Relaxed surfaces of Gd (P63/mmc)

Miller indices refer to the conventional cell with roughly a = 3.6 Å, c = 5.8 Å. A slab's termination, or an adsorbate's site, needn't be the most stable one. Unless it was free, the lattice is the bulk crystal's, which may come from another functional.

A (10-11) slab (Gd8, net moment 65.3 μB), relaxed in r2SCAN:
8
Lattice="3.6393 0 0 1.8197 6.6962 0 0 0 24.1859" pbc="T T F"
Gd 3.639 2.907 7.761
Gd 1.82 5.951 8.153
Gd 1.82 1.448 10.48
Gd 3.639 4.569 10.894
Gd 1.82 6.619 13.291
Gd 1.82 3.043 13.706
Gd 3.639 5.237 16.033
Gd 3.639 1.584 16.425

A (10-11) slab with H added as an adsorbate (Gd16H, net moment 129.8 μB), relaxed in r2SCAN with the first 8 atoms held:
17
Lattice="1.8197 6.6962 0 -7.2787 0 0 0 0 24.1859" pbc="T T F"
Gd -3.639 2.907 6.511
Gd 0 2.907 6.511
Gd -5.459 5.951 6.903
Gd -1.82 5.951 6.903
Gd -5.459 1.448 9.23
Gd -1.82 1.448 9.23
Gd -3.639 4.569 9.644
Gd 0 4.569 9.644
Gd -5.462 6.633 12.025
Gd -1.816 6.629 12.036
Gd -5.455 3.058 12.439
Gd -1.823 3.058 12.46
Gd 0.015 5.248 14.753
Gd -3.653 5.275 14.811
Gd -3.679 1.587 15.193
Gd 0.039 1.593 15.182
H -5.463 0.511 16.079

A (10-11) slab with H added as an adsorbate (Gd16H, net moment 129.8 μB), relaxed in r2SCAN with the first 8 atoms held:
17
Lattice="1.8197 6.6962 0 -7.2787 0 0 0 0 24.1859" pbc="T T F"
Gd -3.639 2.907 6.511
Gd 0 2.907 6.511
Gd -5.459 5.951 6.903
Gd -1.82 5.951 6.903
Gd -5.459 1.448 9.23
Gd -1.82 1.448 9.23
Gd -3.639 4.569 9.644
Gd 0 4.569 9.644
Gd -5.456 6.627 12.033
Gd -1.823 6.641 12.006
Gd -1.816 3.072 12.45
Gd -5.456 3.063 12.464
Gd -3.591 5.258 14.834
Gd -0.044 5.273 14.83
Gd -3.633 1.539 15.201
Gd 0.002 1.601 15.153
H -1.819 6.114 15.974

A (10-11) slab with H added as an adsorbate (Gd16H, net moment 131.1 μB), relaxed in r2SCAN with the first 8 atoms held:
17
Lattice="1.8197 6.6962 0 -7.2787 0 0 0 0 24.1859" pbc="T T F"
Gd -3.639 2.907 6.511
Gd 0 2.907 6.511
Gd -5.459 5.951 6.903
Gd -1.82 5.951 6.903
Gd -5.459 1.448 9.23
Gd -1.82 1.448 9.23
Gd -3.639 4.569 9.644
Gd 0 4.569 9.644
Gd -5.465 6.616 12.049
Gd -1.813 6.645 12.037
Gd -5.455 3.035 12.451
Gd -1.82 3.079 12.466
Gd -3.609 5.238 14.746
Gd -0.029 5.226 14.746
H -1.809 3.386 14.819
Gd -3.613 1.663 15.179
Gd -0.012 1.67 15.164

A (10-11) slab with N added as an adsorbate (Gd16N, net moment 130.3 μB), relaxed in r2SCAN with the first 8 atoms held:
17
Lattice="1.8197 6.6962 0 -7.2787 0 0 0 0 24.1859" pbc="T T F"
Gd -3.639 2.907 6.511
Gd 0 2.907 6.511
Gd -5.459 5.951 6.903
Gd -1.82 5.951 6.903
Gd -5.459 1.448 9.23
Gd -1.82 1.448 9.23
Gd -3.639 4.569 9.644
Gd 0 4.569 9.644
Gd -1.818 6.676 12.017
Gd -5.462 6.627 12.066
Gd -5.462 3.043 12.429
Gd -1.816 3.105 12.497
Gd -3.517 5.073 14.825
Gd -0.109 5.085 14.824
N -1.818 3.375 14.926
Gd -3.533 1.701 15.168
Gd -0.106 1.738 15.175
